Relaxed structures from a DFT study of the etch step HF(g) → F (on 1 Al) + H (on 1 O) (HF splitting its H-F bond, starting over Al and O) on amorphous Al2O3 with 7.2 OH per nm²

They can include metastable forms and reference structures, such as a clean host or a free molecule. Learned potentials proposed many of the starting structures, and made any amorphous part.

A slab (Al36FH15O61), relaxed in r2SCAN+rVV10 with the first 52 atoms held:
113
Lattice="10.3634 0 0 -0.0736 10.699 0 0 0 25" pbc="T T F"
H 0.559 4.656 6
H 9.607 0.713 6.199
H 5.632 10.403 6.731
O 0.467 5.129 6.829
O 9.748 10.666 6.761
H 9.216 6.821 7.071
O 5.081 10.394 7.52
H 5.85 3.325 7.611
H 1.074 0.032 7.696
O 8.667 6.339 7.703
O 9.895 2.857 7.856
O 7.309 9.059 7.923
O 7.394 1.112 8.008
O 5.21 2.731 8.013
O 2.407 3.369 8.13
Al 9.449 4.684 8.081
Al 1.776 5.05 8.104
O 2.843 6.349 8.106
Al 8.641 10.293 8.097
O 1.708 0.529 8.281
Al 1.059 2.227 8.485
Al 5.694 1.061 8.626
O 7.882 4.029 8.639
O 9.609 8.793 8.656
Al 8.473 2.212 8.85
Al 5.698 9.097 8.78
Al 8.071 7.672 8.858
O 3.776 9.044 9.201
Al 3.864 3.176 9.336
O 0.419 4.942 9.326
O 9.387 0.712 9.424
Al 3.141 7.388 9.432
O 4.031 1.361 9.509
O 6.329 7.542 9.528
Al 2.936 10.63 9.5
O 5.972 10.427 9.972
Al 6.879 4.149 10.114
O 0.801 2.328 10.245
O 5.134 4.168 10.174
Al 10.305 8.272 10.16
O 1.593 7.613 10.329
O 9.011 7.104 10.36
O 7.605 2.534 10.503
O 2.728 4.054 10.619
Al 0.226 0.58 10.739
O 4.096 6.629 10.674
Al 0.954 4.024 10.781
O 1.936 10.629 10.955
O 7.274 5.504 11.122
Al 5.875 6.843 11.183
O 9.971 9.604 11.252
Al 4.009 4.947 11.604
Al 5.914 10.127 11.638
Al 8.886 5.95 11.692
O 10.044 4.57 11.943
Al 8.076 1.797 12.099
Al 1.974 7.27 12.084
O 6.38 8.441 12.177
O 9.793 1.297 12.251
O 4.403 10.516 12.473
O 6.913 0.555 12.573
O 2.459 5.646 12.562
O 5.234 5.968 12.622
O 0.249 7.44 12.677
Al 2.562 10.393 12.681
O 4.51 3.572 12.774
Al 10.072 9.156 12.899
O 2.76 8.507 13.056
O 2.328 1.447 13.213
O 7.669 3.089 13.242
O 8.587 5.946 13.506
O 0.917 10.179 13.532
Al 3.462 2.592 13.823
Al 6.006 3.333 13.762
Al 9.646 4.401 13.777
Al 0.518 1.153 13.869
Al 7.035 8.5 13.856
Al 5.278 0.235 14.028
O 8.787 8.649 13.974
O 0.208 2.932 14.295
Al 2.243 5.355 14.302
Al 5.099 6.135 14.324
O 5.063 1.919 14.505
O 0.522 5.525 14.535
Al 9.948 7.065 14.464
H 1.135 3.261 14.642
O 9.268 0.887 14.84
O 2.572 3.734 14.786
O 6.46 7.146 14.804
O 6.523 9.964 14.773
O 3.736 10.088 14.841
O 6.037 4.711 14.911
O 3.467 6.558 14.882
Al 2.827 8.35 14.922
Al 7.613 5.664 15.088
O 0.969 8.044 15.199
O 8.636 4.189 15.377
F 1.36 1.088 15.637
Al 8.995 2.493 15.616
Al 7.949 10.631 15.61
H 3.585 10.327 15.769
O 8.83 6.767 15.941
H 0.797 8.468 16.048
O 7.531 1.58 16.328
H 8.542 7.615 16.338
H 0.663 1.721 16.447
H 6.672 1.906 16.6
O 3.059 8.631 16.663
O 8.412 9.439 16.783
O 10.232 2.322 16.972
H 0.262 3.138 17.297
H 3.006 7.884 17.258
H 8.814 9.704 17.61

A slab (Al36FH15O61), relaxed in r2SCAN+rVV10 with the first 52 atoms held:
113
Lattice="10.3634 0 0 -0.0736 10.699 0 0 0 25" pbc="T T F"
H 0.559 4.656 6
H 9.607 0.713 6.199
H 5.632 10.403 6.731
O 0.467 5.129 6.829
O 9.748 10.666 6.761
H 9.216 6.821 7.071
O 5.081 10.394 7.52
H 5.85 3.325 7.611
H 1.074 0.032 7.696
O 8.667 6.339 7.703
O 9.895 2.857 7.856
O 7.309 9.059 7.923
O 7.394 1.112 8.008
O 5.21 2.731 8.013
O 2.407 3.369 8.13
Al 9.449 4.684 8.081
Al 1.776 5.05 8.104
O 2.843 6.349 8.106
Al 8.641 10.293 8.097
O 1.708 0.529 8.281
Al 1.059 2.227 8.485
Al 5.694 1.061 8.626
O 7.882 4.029 8.639
O 9.609 8.793 8.656
Al 8.473 2.212 8.85
Al 5.698 9.097 8.78
Al 8.071 7.672 8.858
O 3.776 9.044 9.201
Al 3.864 3.176 9.336
O 0.419 4.942 9.326
O 9.387 0.712 9.424
Al 3.141 7.388 9.432
O 4.031 1.361 9.509
O 6.329 7.542 9.528
Al 2.936 10.63 9.5
O 5.972 10.427 9.972
Al 6.879 4.149 10.114
O 0.801 2.328 10.245
O 5.134 4.168 10.174
Al 10.305 8.272 10.16
O 1.593 7.613 10.329
O 9.011 7.104 10.36
O 7.605 2.534 10.503
O 2.728 4.054 10.619
Al 0.226 0.58 10.739
O 4.096 6.629 10.674
Al 0.954 4.024 10.781
O 1.936 10.629 10.955
O 7.274 5.504 11.122
Al 5.875 6.843 11.183
O 9.971 9.604 11.252
Al 4.009 4.947 11.604
Al 5.877 10.121 11.64
Al 8.895 5.932 11.709
O 10.07 4.557 11.961
Al 8.003 1.815 12.093
Al 1.989 7.275 12.08
O 9.725 1.317 12.195
O 6.362 8.45 12.189
O 4.377 10.547 12.492
O 6.868 0.554 12.582
O 2.473 5.647 12.563
O 5.234 5.971 12.62
O 0.279 7.428 12.672
Al 2.545 10.396 12.692
O 4.488 3.602 12.81
Al 10.099 9.133 12.9
O 2.744 8.527 13.07
O 7.607 3.109 13.194
O 2.287 1.448 13.291
O 8.626 5.924 13.52
O 0.885 10.239 13.524
Al 0.369 1.224 13.705
Al 3.5 2.546 13.792
Al 6.008 3.342 13.812
Al 9.705 4.363 13.836
Al 7.065 8.51 13.868
O 8.813 8.61 13.944
Al 5.347 0.232 14.037
Al 2.258 5.395 14.294
Al 5.138 6.152 14.324
O 0.198 2.887 14.362
O 5.051 1.913 14.496
Al 9.952 7.059 14.476
O 0.562 5.534 14.564
H 1.618 3.336 14.838
O 2.573 3.71 14.802
O 6.494 7.149 14.799
O 6.599 9.979 14.785
O 9.396 0.832 14.914
O 6.036 4.724 14.935
O 3.491 6.549 14.877
Al 2.848 8.348 14.945
O 3.849 10.032 14.886
Al 7.649 5.642 15.11
O 0.981 8.073 15.194
O 8.651 4.164 15.376
Al 9.197 2.495 15.715
Al 8.02 10.629 15.676
O 8.85 6.768 15.948
H 3.836 10.126 15.857
H 0.772 8.536 16.017
O 7.6 1.587 16.279
H 8.571 7.62 16.36
O 3.106 8.624 16.67
O 8.444 9.395 16.809
H 7.017 1.838 16.996
O 10.154 2.367 17.192
H 2.888 7.978 17.34
H 9.132 9.681 17.428
H 0.101 1.051 17.707
H 0.095 3.131 17.679
F 0.244 0.103 17.972

A slab (Al36FH15O61), relaxed in r2SCAN+rVV10 with the first 52 atoms held:
113
Lattice="10.3634 0 0 -0.0736 10.699 0 0 0 25" pbc="T T F"
H 0.559 4.656 6
H 9.607 0.713 6.199
H 5.632 10.403 6.731
O 0.467 5.129 6.829
O 9.748 10.666 6.761
H 9.216 6.821 7.071
O 5.081 10.394 7.52
H 5.85 3.325 7.611
H 1.074 0.032 7.696
O 8.667 6.339 7.703
O 9.895 2.857 7.856
O 7.309 9.059 7.923
O 7.394 1.112 8.008
O 5.21 2.731 8.013
O 2.407 3.369 8.13
Al 9.449 4.684 8.081
Al 1.776 5.05 8.104
O 2.843 6.349 8.106
Al 8.641 10.293 8.097
O 1.708 0.529 8.281
Al 1.059 2.227 8.485
Al 5.694 1.061 8.626
O 7.882 4.029 8.639
O 9.609 8.793 8.656
Al 8.473 2.212 8.85
Al 5.698 9.097 8.78
Al 8.071 7.672 8.858
O 3.776 9.044 9.201
Al 3.864 3.176 9.336
O 0.419 4.942 9.326
O 9.387 0.712 9.424
Al 3.141 7.388 9.432
O 4.031 1.361 9.509
O 6.329 7.542 9.528
Al 2.936 10.63 9.5
O 5.972 10.427 9.972
Al 6.879 4.149 10.114
O 0.801 2.328 10.245
O 5.134 4.168 10.174
Al 10.305 8.272 10.16
O 1.593 7.613 10.329
O 9.011 7.104 10.36
O 7.605 2.534 10.503
O 2.728 4.054 10.619
Al 0.226 0.58 10.739
O 4.096 6.629 10.674
Al 0.954 4.024 10.781
O 1.936 10.629 10.955
O 7.274 5.504 11.122
Al 5.875 6.843 11.183
O 9.971 9.604 11.252
Al 4.009 4.947 11.604
Al 5.885 10.122 11.642
Al 8.893 5.937 11.704
O 10.054 4.545 11.956
Al 8.013 1.816 12.088
Al 1.984 7.264 12.083
O 9.744 1.334 12.205
O 6.367 8.448 12.19
O 4.386 10.536 12.498
O 6.889 0.552 12.574
O 2.472 5.645 12.567
O 5.233 5.97 12.621
O 0.26 7.412 12.658
Al 2.553 10.391 12.691
O 4.507 3.572 12.776
Al 10.094 9.116 12.896
O 2.728 8.528 13.065
O 7.632 3.114 13.194
O 2.298 1.429 13.316
O 8.606 5.92 13.515
O 0.875 10.222 13.531
Al 0.397 1.202 13.7
Al 3.487 2.583 13.829
Al 6.007 3.334 13.787
Al 9.67 4.365 13.809
Al 7.056 8.505 13.871
Al 5.339 0.231 14.047
O 8.808 8.612 13.952
Al 2.261 5.352 14.309
Al 5.122 6.143 14.326
O 0.286 2.908 14.36
O 5.065 1.911 14.496
O 0.543 5.513 14.536
Al 9.947 7.039 14.469
H 1.252 3.25 14.661
O 2.593 3.725 14.793
O 6.482 7.145 14.803
O 6.616 9.989 14.785
O 9.388 0.907 14.901
O 6.041 4.716 14.92
O 3.481 6.562 14.878
Al 2.835 8.333 14.941
O 3.87 9.999 14.894
Al 7.634 5.634 15.102
O 0.966 8.049 15.178
O 8.652 4.136 15.353
Al 8.056 10.615 15.658
Al 9.152 2.496 15.804
O 8.845 6.74 15.943
H 3.856 10.078 15.867
H 0.76 8.481 16.017
O 7.639 1.535 16.385
H 8.587 7.59 16.367
O 3.025 8.651 16.677
O 8.543 9.381 16.764
H 7.096 1.718 17.151
O 10.133 2.444 17.252
H 2.872 7.983 17.343
H 0.353 3.156 17.512
H 9.039 9.718 17.525
H 10.141 1.207 18.037
F 10.046 0.331 18.482

A slab (Al36FH15O61), relaxed in r2SCAN+rVV10 with the first 52 atoms held:
113
Lattice="10.3634 0 0 -0.0736 10.699 0 0 0 25" pbc="T T F"
H 0.559 4.656 6
H 9.607 0.713 6.199
H 5.632 10.403 6.731
O 0.467 5.129 6.829
O 9.748 10.666 6.761
H 9.216 6.821 7.071
O 5.081 10.394 7.52
H 5.85 3.325 7.611
H 1.074 0.032 7.696
O 8.667 6.339 7.703
O 9.895 2.857 7.856
O 7.309 9.059 7.923
O 7.394 1.112 8.008
O 5.21 2.731 8.013
O 2.407 3.369 8.13
Al 9.449 4.684 8.081
Al 1.776 5.05 8.104
O 2.843 6.349 8.106
Al 8.641 10.293 8.097
O 1.708 0.529 8.281
Al 1.059 2.227 8.485
Al 5.694 1.061 8.626
O 7.882 4.029 8.639
O 9.609 8.793 8.656
Al 8.473 2.212 8.85
Al 5.698 9.097 8.78
Al 8.071 7.672 8.858
O 3.776 9.044 9.201
Al 3.864 3.176 9.336
O 0.419 4.942 9.326
O 9.387 0.712 9.424
Al 3.141 7.388 9.432
O 4.031 1.361 9.509
O 6.329 7.542 9.528
Al 2.936 10.63 9.5
O 5.972 10.427 9.972
Al 6.879 4.149 10.114
O 0.801 2.328 10.245
O 5.134 4.168 10.174
Al 10.305 8.272 10.16
O 1.593 7.613 10.329
O 9.011 7.104 10.36
O 7.605 2.534 10.503
O 2.728 4.054 10.619
Al 0.226 0.58 10.739
O 4.096 6.629 10.674
Al 0.954 4.024 10.781
O 1.936 10.629 10.955
O 7.274 5.504 11.122
Al 5.875 6.843 11.183
O 9.971 9.604 11.252
Al 4.009 4.947 11.604
Al 5.911 10.087 11.627
Al 8.886 5.931 11.699
O 10.06 4.569 11.944
Al 8 1.804 12.091
Al 1.996 7.268 12.082
O 9.728 1.31 12.23
O 6.402 8.436 12.198
O 4.385 10.518 12.408
O 6.879 0.526 12.596
O 2.479 5.65 12.573
O 5.239 5.977 12.626
O 4.519 3.576 12.741
O 0.292 7.452 12.694
Al 2.57 10.394 12.714
Al 10.091 9.15 12.9
O 2.75 8.525 13.057
O 7.611 3.109 13.17
O 2.322 1.467 13.257
O 8.633 5.923 13.517
O 0.877 10.251 13.541
Al 0.48 1.266 13.667
Al 3.487 2.626 13.808
Al 6.002 3.35 13.756
Al 9.712 4.382 13.817
Al 5.283 0.27 13.936
Al 7.079 8.544 13.898
O 8.831 8.615 13.976
O 0.372 2.974 14.2
Al 2.285 5.379 14.324
Al 5.144 6.159 14.33
O 5.055 1.928 14.464
Al 9.982 7.072 14.466
H 1.27 3.287 14.601
O 0.565 5.545 14.562
O 3.618 10.182 14.743
O 2.674 3.773 14.81
O 6.526 7.143 14.813
O 6.372 9.924 14.786
O 6.052 4.716 14.912
O 3.509 6.595 14.874
Al 2.875 8.377 14.92
O 9.642 1.024 15.087
Al 7.654 5.616 15.073
O 1.027 8.073 15.241
O 8.655 4.103 15.332
H 9.47 0.149 15.462
H 3.508 10.522 15.644
Al 9.003 2.488 16.002
O 8.875 6.722 15.954
H 0.877 8.327 16.159
O 7.401 1.585 16.338
H 8.525 7.526 16.361
Al 6.831 10.514 16.409
O 3.279 8.654 16.636
H 6.69 2.105 16.732
F 8.254 9.655 16.713
H 3.217 7.908 17.233
H 4.775 9.835 17.332
O 5.453 10.525 17.397
O 9.878 2.571 17.459
H 10.203 3.398 17.809

A slab (Al36FH15O61), relaxed in r2SCAN+rVV10 with the first 52 atoms held:
113
Lattice="10.3634 0 0 -0.0736 10.699 0 0 0 25" pbc="T T F"
H 0.559 4.656 6
H 9.607 0.713 6.199
H 5.632 10.403 6.731
O 0.467 5.129 6.829
O 9.748 10.666 6.761
H 9.216 6.821 7.071
O 5.081 10.394 7.52
H 5.85 3.325 7.611
H 1.074 0.032 7.696
O 8.667 6.339 7.703
O 9.895 2.857 7.856
O 7.309 9.059 7.923
O 7.394 1.112 8.008
O 5.21 2.731 8.013
O 2.407 3.369 8.13
Al 9.449 4.684 8.081
Al 1.776 5.05 8.104
O 2.843 6.349 8.106
Al 8.641 10.293 8.097
O 1.708 0.529 8.281
Al 1.059 2.227 8.485
Al 5.694 1.061 8.626
O 7.882 4.029 8.639
O 9.609 8.793 8.656
Al 8.473 2.212 8.85
Al 5.698 9.097 8.78
Al 8.071 7.672 8.858
O 3.776 9.044 9.201
Al 3.864 3.176 9.336
O 0.419 4.942 9.326
O 9.387 0.712 9.424
Al 3.141 7.388 9.432
O 4.031 1.361 9.509
O 6.329 7.542 9.528
Al 2.936 10.63 9.5
O 5.972 10.427 9.972
Al 6.879 4.149 10.114
O 0.801 2.328 10.245
O 5.134 4.168 10.174
Al 10.305 8.272 10.16
O 1.593 7.613 10.329
O 9.011 7.104 10.36
O 7.605 2.534 10.503
O 2.728 4.054 10.619
Al 0.226 0.58 10.739
O 4.096 6.629 10.674
Al 0.954 4.024 10.781
O 1.936 10.629 10.955
O 7.274 5.504 11.122
Al 5.875 6.843 11.183
O 9.971 9.604 11.252
Al 4.009 4.947 11.604
Al 8.89 5.949 11.7
Al 5.923 10.149 11.657
O 10.009 4.51 11.914
Al 8.067 1.844 12.091
Al 1.973 7.248 12.075
O 9.773 1.324 12.217
O 6.377 8.447 12.188
O 4.405 10.524 12.518
O 6.915 0.622 12.556
O 2.437 5.623 12.555
O 5.223 5.971 12.618
O 0.243 7.406 12.643
Al 2.565 10.36 12.679
O 4.557 3.55 12.77
Al 10.08 9.104 12.901
O 2.746 8.499 13.046
O 2.312 1.406 13.327
O 7.805 3.137 13.322
O 8.583 5.936 13.478
O 0.904 10.182 13.506
Al 0.444 1.163 13.695
Al 9.475 4.326 13.73
Al 3.499 2.583 13.823
Al 6.058 3.318 13.8
Al 7.027 8.424 13.879
O 8.78 8.657 13.985
Al 5.286 0.196 14.097
Al 2.185 5.314 14.297
Al 5.1 6.087 14.324
O 0.165 2.875 14.359
Al 9.883 6.957 14.41
O 5.085 1.899 14.506
O 0.451 5.413 14.51
H 1.107 3.242 14.655
O 2.541 3.691 14.747
O 6.59 9.953 14.739
O 9.508 0.761 14.947
O 6.036 4.675 14.913
O 3.444 6.502 14.857
O 6.386 7.152 14.886
Al 2.808 8.268 14.912
O 3.829 9.97 14.92
O 0.952 7.956 15.124
O 8.683 4.169 15.597
Al 8.085 10.5 15.564
Al 7.36 5.725 15.696
Al 9.244 2.336 15.827
O 8.881 6.756 15.935
H 3.806 9.983 15.896
H 0.828 8.188 16.055
O 7.658 1.467 16.247
H 9.354 4.569 16.184
H 8.698 7.602 16.405
O 2.944 8.557 16.671
H 6.956 1.764 16.828
O 8.506 9.333 16.78
O 10.172 2.675 17.218
F 6.863 5.635 17.292
H 3.179 7.833 17.251
H 0.347 2.064 17.715
H 8.252 9.443 17.696

A slab (Al36FH15O61), relaxed in r2SCAN+rVV10 with the first 52 atoms held:
113
Lattice="10.3634 0 0 -0.0736 10.699 0 0 0 25" pbc="T T F"
H 0.559 4.656 6
H 9.607 0.713 6.199
H 5.632 10.403 6.731
O 0.467 5.129 6.829
O 9.748 10.666 6.761
H 9.216 6.821 7.071
O 5.081 10.394 7.52
H 5.85 3.325 7.611
H 1.074 0.032 7.696
O 8.667 6.339 7.703
O 9.895 2.857 7.856
O 7.309 9.059 7.923
O 7.394 1.112 8.008
O 5.21 2.731 8.013
O 2.407 3.369 8.13
Al 9.449 4.684 8.081
Al 1.776 5.05 8.104
O 2.843 6.349 8.106
Al 8.641 10.293 8.097
O 1.708 0.529 8.281
Al 1.059 2.227 8.485
Al 5.694 1.061 8.626
O 7.882 4.029 8.639
O 9.609 8.793 8.656
Al 8.473 2.212 8.85
Al 5.698 9.097 8.78
Al 8.071 7.672 8.858
O 3.776 9.044 9.201
Al 3.864 3.176 9.336
O 0.419 4.942 9.326
O 9.387 0.712 9.424
Al 3.141 7.388 9.432
O 4.031 1.361 9.509
O 6.329 7.542 9.528
Al 2.936 10.63 9.5
O 5.972 10.427 9.972
Al 6.879 4.149 10.114
O 0.801 2.328 10.245
O 5.134 4.168 10.174
Al 10.305 8.272 10.16
O 1.593 7.613 10.329
O 9.011 7.104 10.36
O 7.605 2.534 10.503
O 2.728 4.054 10.619
Al 0.226 0.58 10.739
O 4.096 6.629 10.674
Al 0.954 4.024 10.781
O 1.936 10.629 10.955
O 7.274 5.504 11.122
Al 5.875 6.843 11.183
O 9.971 9.604 11.252
Al 4.009 4.947 11.604
Al 5.912 10.085 11.626
Al 8.886 5.93 11.699
O 10.06 4.569 11.944
Al 8 1.803 12.09
Al 1.996 7.268 12.083
O 9.728 1.309 12.233
O 6.404 8.435 12.199
O 4.386 10.516 12.406
O 6.88 0.523 12.597
O 2.482 5.652 12.575
O 5.24 5.976 12.626
O 4.521 3.575 12.737
O 0.292 7.456 12.694
Al 2.57 10.393 12.713
Al 10.091 9.152 12.901
O 2.749 8.527 13.057
O 7.608 3.109 13.165
O 2.326 1.466 13.258
O 8.634 5.924 13.517
O 0.877 10.254 13.542
Al 0.485 1.27 13.667
Al 3.49 2.627 13.806
Al 6.002 3.353 13.753
Al 9.718 4.383 13.819
Al 5.287 0.271 13.931
Al 7.08 8.543 13.899
O 8.832 8.621 13.98
O 0.381 2.976 14.198
Al 2.288 5.381 14.328
Al 5.147 6.159 14.331
O 5.058 1.927 14.463
Al 9.984 7.072 14.465
H 1.276 3.29 14.603
O 0.567 5.548 14.556
O 3.626 10.179 14.745
O 2.681 3.775 14.809
O 6.528 7.143 14.815
O 6.375 9.925 14.788
O 6.055 4.715 14.912
O 3.513 6.597 14.875
Al 2.877 8.378 14.92
O 9.66 1.034 15.106
Al 7.659 5.613 15.076
O 1.03 8.071 15.241
O 8.658 4.101 15.326
H 9.452 0.153 15.448
H 3.525 10.517 15.648
O 8.879 6.722 15.95
Al 9 2.5 16.013
H 0.896 8.272 16.174
O 7.386 1.599 16.327
H 8.53 7.519 16.369
Al 6.819 10.53 16.408
O 3.274 8.652 16.64
H 6.662 2.134 16.676
F 8.259 9.707 16.735
H 3.227 7.896 17.227
H 4.77 9.829 17.328
O 5.44 10.527 17.394
O 9.839 2.742 17.472
H 10.167 2.037 18.026
